Crystal record: Zn2PbSe4 (I-42m)

Zn2PbSe4 was derived from Zn2SnSe4 (I-42m; itself a constructed crystal) by replacing Sn by Pb.

We optimised the atoms and lattice with plane-wave PBEsol in VASP, keeping the symmetry. We then ran the hybrid HSE06 (VASP) on the result. For comparison we relaxed it with the machine-learned potential SevenNet-0 and r2SCAN (GPAW).

Computing times, on virtual CPUs of a shared Intel Xeon server
Method | k-points | One run
PBEsol (VASP) | 8×8×8 | not given
r2SCAN (GPAW) | 8×8×8 | 7.3 min on 8 CPUs
MS1 (VASP) | 8×8×8 | not given
HSE06 (VASP) | 5×5×5 | not given
ωB97X (VASP) | 3×3×3 | not given
SevenNet-0 | n/a | under 1 s on 1 CPU
One run is the wall time to compute the 7-atom cell from scratch, at fixed geometry with those k-points, plus any analysis of its bands, orbitals and charges, which differs between methods. Semilocal runs correct the energies, forces and stresses of ωB97X (VASP) for a coarse k-mesh, and a single run's time leaves them out.

Spin-orbit coupling is left out of the properties listed below, though the crystal holds Pb.

data_Zn2PbSe4
_symmetry_space_group_name_H-M 'I-42m'
_symmetry_Int_Tables_number 121
_cell_length_a 5.517
_cell_length_b 5.517
_cell_length_c 11.579
_cell_angle_alpha 90
_cell_angle_beta 90
_cell_angle_gamma 90
loop_
_atom_site_label
_atom_site_fract_x
_atom_site_fract_y
_atom_site_fract_z
Zn1 0 0.5 0.25
Se1 0.2907 0.2907 0.1251
Pb1 0 0 0

Zn has 4 Se at 2.45 Å; Pb has 4 Se at 2.69 Å.

Property | PBEsol | HSE06 | SevenNet-0 | r2SCAN
Band gap (eV) | 0.00 | 0.35 | n/a | 0.44
Formation energy (eV/atom) | −0.387 | n/a | −0.418 | n/a
Volume per atom (Å³) | 25.17 | n/a | 27.07 | 26.23
Bulk modulus (GPa) | 31 | n/a | 34 | 35
Shear modulus (GPa) | 17 | n/a | 10 | 20
Debye temperature from elasticity (K) | 189 | n/a | 149 | 204
Highest TO phonon at Γ (cm⁻¹) | 216 | n/a | 197 | 211

It has no band gap in PBEsol.

At 0 K, PBEsol finds no imaginary vibration at the zone centre.